Relaxed structures from a DFT study of tmeda adsorbed on Al/Co-terminated CoAl(110)

They can include metastable forms and reference structures, such as a clean host or a free molecule. Learned potentials proposed many of the starting structures, and made any amorphous part.

A slab (Al32C6Co32H16N2), relaxed in rev-vdW-DF2 with the first 32 atoms held:
88
Lattice="9.8332 0 0 -3.2777 9.2708 0 0 0 22.5" pbc="T T F"
Al 0 0 6
Co 2.458 0 6
Al 4.917 0 6
Co 7.375 0 6
Co -0.819 2.318 6
Al 1.639 2.318 6
Co 4.097 2.318 6
Al 6.555 2.318 6
Al -1.639 4.635 6
Co 0.819 4.635 6
Al 3.278 4.635 6
Co 5.736 4.635 6
Co -2.458 6.953 6
Al 0 6.953 6
Co 2.458 6.953 6
Al 4.917 6.953 6
Co 0.819 1.159 8.007
Al 3.278 1.159 8.007
Co 5.736 1.159 8.007
Al 8.194 1.159 8.007
Al 0 3.477 8.007
Co 2.458 3.477 8.007
Al 4.917 3.477 8.007
Co 7.375 3.477 8.007
Co -0.819 5.794 8.007
Al 1.639 5.794 8.007
Co 4.097 5.794 8.007
Al 6.555 5.794 8.007
Al -1.639 8.112 8.007
Co 0.819 8.112 8.007
Al 3.278 8.112 8.007
Co 5.736 8.112 8.007
Al 0.003 0.009 10.008
Co 7.379 0.009 9.977
Co -0.819 2.318 9.994
Al 1.636 2.312 10.012
Co 4.097 2.317 9.987
Al 6.558 2.322 10.012
Co 0.815 4.626 9.977
Co 5.71 4.649 9.997
Al 8.191 4.627 10.008
Co -2.458 6.953 9.971
Co 2.458 6.953 10.015
Co -0.794 9.257 9.997
Al 3.28 4.638 10.061
Al 4.91 6.949 10.054
Al 0.007 6.957 10.054
Al 1.636 9.268 10.062
Co 0.834 1.153 11.944
Co 5.767 1.203 11.95
Co 2.427 3.432 11.95
Co 7.361 3.482 11.944
Co -0.846 5.754 11.934
Co 5.763 8.151 11.934
Al 1.611 5.739 12.004
Al 6.562 5.796 12.034
Al -1.645 8.11 12.034
Al 3.306 8.166 12.005
Al 3.286 1.158 12.082
Al 4.909 3.477 12.082
Al 8.215 1.182 12.162
Al -0.02 3.453 12.162
Co 4.075 5.823 12.181
Co 0.842 8.082 12.181
H 1.443 5.919 14.395
H 3.474 7.982 14.395
N 4.074 5.972 14.452
H -0.844 6.638 14.514
H 5.762 7.261 14.517
N 0.843 7.929 14.453
H 6.141 5.51 14.623
H -1.225 8.388 14.624
H 5.461 0.306 14.706
H 2.733 4.323 14.7
H 3.74 0.691 14.875
H 4.453 3.939 14.874
C 5.439 6.296 14.939
C -0.522 7.603 14.938
C 1.706 6.821 14.972
C 3.212 7.08 14.972
C 3.687 4.693 15.099
C 1.228 9.208 15.102
H 5.441 6.354 16.047
H 1.391 6.619 16.016
H 3.528 7.282 16.016
H -0.525 7.543 16.046
H 3.623 4.822 16.199
H 1.289 9.078 16.202

A slab (Al32C6Co32H16N2), relaxed in rev-vdW-DF2 with the first 32 atoms held:
88
Lattice="9.8332 0 0 -3.2777 9.2708 0 0 0 22.5" pbc="T T F"
Al 0 0 6
Co 2.458 0 6
Al 4.917 0 6
Co 7.375 0 6
Co -0.819 2.318 6
Al 1.639 2.318 6
Co 4.097 2.318 6
Al 6.555 2.318 6
Al -1.639 4.635 6
Co 0.819 4.635 6
Al 3.278 4.635 6
Co 5.736 4.635 6
Co -2.458 6.953 6
Al 0 6.953 6
Co 2.458 6.953 6
Al 4.917 6.953 6
Co 0.819 1.159 8.007
Al 3.278 1.159 8.007
Co 5.736 1.159 8.007
Al 8.194 1.159 8.007
Al 0 3.477 8.007
Co 2.458 3.477 8.007
Al 4.917 3.477 8.007
Co 7.375 3.477 8.007
Co -0.819 5.794 8.007
Al 1.639 5.794 8.007
Co 4.097 5.794 8.007
Al 6.555 5.794 8.007
Al -1.639 8.112 8.007
Co 0.819 8.112 8.007
Al 3.278 8.112 8.007
Co 5.736 8.112 8.007
Al 0 0 10.027
Al 4.917 0 10.014
Co 7.381 0.009 10.013
Al 1.64 2.32 10.007
Co 4.096 2.32 9.995
Al 6.555 2.313 10.017
Co 9.004 2.307 10.011
Al -1.639 4.636 10.009
Co 0.823 4.639 9.991
Al 3.278 4.636 10.022
Co 5.732 4.631 9.991
Co -2.449 6.964 10.011
Al 0.001 6.958 10.017
Co 2.46 6.951 9.995
Al 4.915 6.951 10.007
Co -0.826 9.262 10.013
Co 0.828 1.171 11.925
Co 5.746 1.155 11.937
Co 2.455 3.474 11.945
Co 7.376 3.46 11.928
Co -0.821 5.811 11.928
Co 4.1 5.797 11.945
Co 0.809 8.116 11.937
Co 5.727 8.1 11.925
Al 3.287 1.16 12.118
Al 0.001 3.488 12.082
Al 4.915 3.472 12.135
Al 1.64 5.799 12.135
Al 6.555 5.784 12.083
Al 3.269 8.111 12.118
Al 8.195 1.143 12.4
Al -1.64 8.128 12.4
H 0.571 1.225 14.341
H 5.985 8.049 14.343
N 8.362 1.192 14.748
N -1.806 8.083 14.748
H 7.248 2.987 14.789
H -0.816 3.207 14.773
H 7.372 6.068 14.776
H -0.692 6.286 14.79
H 2.482 0.66 15.049
C -0.094 0.758 15.098
H 6.33 0.792 15.069
H 0.227 8.482 15.068
C 6.651 8.517 15.099
H 4.075 8.614 15.052
C 8.199 2.594 15.178
C -1.643 6.681 15.179
C 7.303 0.388 15.384
C -0.746 8.887 15.383
H 0.18 1.177 16.087
H 6.377 8.099 16.088
H 8.213 2.658 16.284
H -1.656 6.617 16.285
H 7.381 0.432 16.488
H -0.823 8.844 16.486

A slab (Al32C6Co32H16N2), relaxed in rev-vdW-DF2 with the first 32 atoms held:
88
Lattice="9.8332 0 0 -3.2777 9.2708 0 0 0 22.5" pbc="T T F"
Al 0 0 6
Co 2.458 0 6
Al 4.917 0 6
Co 7.375 0 6
Co -0.819 2.318 6
Al 1.639 2.318 6
Co 4.097 2.318 6
Al 6.555 2.318 6
Al -1.639 4.635 6
Co 0.819 4.635 6
Al 3.278 4.635 6
Co 5.736 4.635 6
Co -2.458 6.953 6
Al 0 6.953 6
Co 2.458 6.953 6
Al 4.917 6.953 6
Co 0.819 1.159 8.007
Al 3.278 1.159 8.007
Co 5.736 1.159 8.007
Al 8.194 1.159 8.007
Al 0 3.477 8.007
Co 2.458 3.477 8.007
Al 4.917 3.477 8.007
Co 7.375 3.477 8.007
Co -0.819 5.794 8.007
Al 1.639 5.794 8.007
Co 4.097 5.794 8.007
Al 6.555 5.794 8.007
Al -1.639 8.112 8.007
Co 0.819 8.112 8.007
Al 3.278 8.112 8.007
Co 5.736 8.112 8.007
Co 2.463 0.01 10.018
Al 4.911 0.004 10.025
Co 7.372 -0.001 9.989
Co -0.82 2.318 9.99
Al 1.647 2.317 10.02
Co 4.097 2.318 10.041
Al 6.547 2.318 10.02
Al -1.636 4.637 10.007
Co 0.823 4.636 9.989
Al 3.283 4.631 10.025
Co 5.731 4.625 10.018
Co -2.458 6.953 9.983
Al 0.002 6.953 10.008
Co 2.458 6.953 9.992
Al 4.915 6.953 10.008
Al 6.553 9.27 10.007
Co 0.81 1.155 11.922
Co 5.698 1.184 11.947
Co 2.496 3.451 11.947
Co 7.384 3.481 11.922
Co -0.805 5.79 11.934
Co 4.105 5.808 11.933
Co 0.811 8.098 11.933
Co 5.722 8.116 11.934
Al 8.172 1.157 12.105
Al 0.022 3.478 12.105
Al 1.653 5.778 12.126
Al 6.564 5.813 12.078
Al -1.648 8.093 12.078
Al 3.264 8.128 12.126
Al 3.256 1.116 12.428
Al 4.938 3.519 12.428
H 0.922 1.537 14.584
H 7.271 3.095 14.587
H 5.346 1.673 14.68
H 2.847 2.959 14.678
H 7.063 4.858 14.703
H -2.147 9.044 14.702
N 2.927 0.898 14.795
N 5.266 3.735 14.796
H 4.92 5.799 14.958
H -0.004 8.105 14.957
C 1.491 0.738 15.085
C 6.702 3.895 15.087
H 3.466 4.812 15.152
H 1.449 9.092 15.154
C 3.34 2.211 15.327
C 4.852 2.421 15.328
C 4.535 4.865 15.393
C 0.38 9.039 15.394
H 1.312 0.786 16.178
H 6.88 3.848 16.18
H 2.934 2.339 16.352
H 5.257 2.294 16.353
H 4.673 4.887 16.493
H 0.24 9.016 16.493

A slab (Al32C6Co32H16N2), relaxed in rev-vdW-DF2 with the first 32 atoms held:
88
Lattice="9.8332 0 0 -3.2777 9.2708 0 0 0 22.5" pbc="T T F"
Al 0 0 6
Co 2.458 0 6
Al 4.917 0 6
Co 7.375 0 6
Co -0.819 2.318 6
Al 1.639 2.318 6
Co 4.097 2.318 6
Al 6.555 2.318 6
Al -1.639 4.635 6
Co 0.819 4.635 6
Al 3.278 4.635 6
Co 5.736 4.635 6
Co -2.458 6.953 6
Al 0 6.953 6
Co 2.458 6.953 6
Al 4.917 6.953 6
Co 0.819 1.159 8.007
Al 3.278 1.159 8.007
Co 5.736 1.159 8.007
Al 8.194 1.159 8.007
Al 0 3.477 8.007
Co 2.458 3.477 8.007
Al 4.917 3.477 8.007
Co 7.375 3.477 8.007
Co -0.819 5.794 8.007
Al 1.639 5.794 8.007
Co 4.097 5.794 8.007
Al 6.555 5.794 8.007
Al -1.639 8.112 8.007
Co 0.819 8.112 8.007
Al 3.278 8.112 8.007
Co 5.736 8.112 8.007
Al 0.001 0.001 10.014
Al 4.92 0.004 10.034
Co 7.377 0.003 9.987
Co -0.817 2.313 9.991
Al 1.638 2.317 10.016
Co 4.096 2.317 9.989
Al 6.554 2.319 10.006
Co 0.809 4.638 9.997
Al 3.281 4.632 10.01
Co 5.744 4.646 10.011
Al 8.19 4.633 10.041
Co 7.373 6.934 10.016
Al -0.005 6.954 10.027
Co 2.449 6.962 9.992
Al 4.919 6.952 10.014
Co -0.809 9.269 9.999
Co 0.828 1.161 11.947
Co 5.757 1.184 11.945
Co 7.355 3.449 11.937
Co 2.449 3.475 11.941
Co 4.107 5.795 11.923
Co 5.742 8.101 11.93
Co -0.816 5.797 11.996
Al -1.667 8.128 12.05
Co 0.822 8.108 11.995
Al 8.207 1.146 12.146
Al 3.289 1.181 12.112
Al -0.01 3.456 12.107
Al 4.902 3.482 12.111
Al 1.669 5.777 12.055
Al 3.295 8.126 12.092
Al 6.544 5.779 12.402
H -0.674 5.952 13.869
H 0.76 8.052 13.969
N 6.521 5.78 14.736
H 4.414 5.872 14.684
H 7.379 3.83 14.775
H 1.943 5.808 14.789
H 5.225 7.45 14.816
H -2.306 7.598 14.862
H 5.621 3.889 14.967
C -0.823 6.018 15.021
C 0.425 8.102 15.071
H -0.49 8.706 15.093
C 6.558 4.393 15.242
C 5.252 6.405 15.158
C -2.206 6.588 15.296
H -0.742 4.981 15.376
N 0.231 6.788 15.617
H 1.229 8.631 15.602
C 1.476 6.049 15.77
H 6.663 4.383 16.344
H 1.289 5.104 16.299
H 5.152 6.365 16.261
H -2.335 6.676 16.394
H 2.189 6.651 16.351
